Relaxed structures: β-Al0.25In0.25Ga1.5O3/β-Ga2O3 on β-Al0.25Ga1.75O3(−201)

Each layer is strained to the substrate's lattice, and an alloy is one ordered cell. In a superlattice, the layers' middles were held while the interfaces relaxed.

A superlattice of the two layers (Al3Ga42In3O72), relaxed in r2SCAN:
120
Lattice="14.6675 0 0 0 3.023 0 5.8435 0 28.4598" pbc="T T T"
In 5.023 0 0.019
Ga 2.196 1.512 0.046
Al 12.377 1.512 0
O 12.983 0 0.995
O 10.73 1.512 0.979
O 3.13 0 1.111
O 5.725 1.512 1.248
O 8.283 0 1.27
O 0.754 1.512 1.307
Ga 14.582 0 1.905
Ga 7.418 1.512 1.864
Ga 10.936 1.512 2.826
Ga 3.336 0 2.967
O 10.091 0 3.418
O 2.495 1.512 3.57
O 7.376 1.512 3.71
O 12.548 1.512 3.687
O 4.969 0 3.796
O 14.874 0 3.757
In 8.467 0 4.79
Ga 13.152 0 4.752
Al 1.106 1.512 4.761
Ga 5.612 1.512 4.804
O 14.129 1.512 5.742
O 1.714 0 5.767
O 6.557 0 5.866
O 11.697 0 6.02
O 9.159 1.512 6.02
O 4.175 1.512 6.083
Ga 10.85 1.512 6.638
Ga 3.325 0 6.668
Ga 14.355 1.512 7.587
Ga 6.754 0 7.725
O 13.506 0 8.183
O 5.921 1.512 8.343
O 3.627 0 8.529
O 10.803 1.512 8.484
O 15.96 1.512 8.463
O 8.387 0 8.568
Ga 16.576 0 9.521
In 11.906 0 9.575
Al 4.53 1.512 9.553
Ga 9.031 1.512 9.573
O 5.144 0 10.528
O 9.995 0 10.633
O 2.873 1.512 10.555
O 15.115 0 10.782
O 12.605 1.512 10.812
O 7.608 1.512 10.869
Ga 6.744 0 11.428
Ga 14.301 1.512 11.445
Ga 2.969 1.512 12.427
Ga 10.241 0 12.484
O 16.769 0 13.023
O 9.403 1.512 13.091
O 6.961 0 13.295
O 11.897 0 13.3
O 4.603 1.512 13.255
O 14.357 1.512 13.3
Ga 5.245 0 14.3
Ga 15.31 0 14.326
Ga 7.935 1.512 14.329
Ga 12.573 1.512 14.29
O 13.558 0 15.327
O 6.199 1.512 15.342
O 15.96 1.512 15.348
O 8.587 0 15.364
O 3.781 0 15.557
O 11.115 1.512 15.58
Ga 10.247 0 16.149
Ga 17.601 1.512 16.157
Ga 13.693 0 17.189
Ga 6.362 1.512 17.2
O 5.503 0 17.793
O 12.846 1.512 17.795
O 10.404 0 18.018
O 15.347 0 17.994
O 8.01 1.512 18.004
O 17.74 1.512 18.018
Ga 8.669 0 19.021
Ga 15.996 1.512 19.018
Ga 4.039 0 19.055
Ga 11.373 1.512 19.055
O 12.022 0 20.081
O 16.966 0 20.061
O 4.688 1.512 20.081
O 9.633 1.512 20.061
O 7.198 0 20.285
O 14.532 1.512 20.285
Ga 13.674 0 20.872
Ga 6.34 1.512 20.872
Ga 17.113 0 21.921
Ga 9.78 1.512 21.921
O 8.921 0 22.508
O 16.255 1.512 22.508
O 13.821 0 22.732
O 18.765 0 22.712
O 6.487 1.512 22.732
O 11.432 1.512 22.712
Ga 12.081 0 23.738
Ga 14.789 1.512 23.747
Ga 19.415 1.512 23.738
Ga 7.437 0 23.754
O 13.059 1.512 24.737
O 5.696 0 24.781
O 15.426 0 24.807
O 8.081 1.512 24.774
O 10.619 0 25.012
O 17.932 1.512 24.985
Ga 9.727 1.512 25.548
Ga 17.088 0 25.598
Ga 5.791 0 26.647
Ga 13.346 1.512 26.567
O 12.507 0 27.158
O 19.606 1.512 27.244
O 9.758 1.512 27.4
O 14.964 1.512 27.414
O 7.416 0 27.475
O 17.322 0 27.452
Ga 15.585 0 28.451
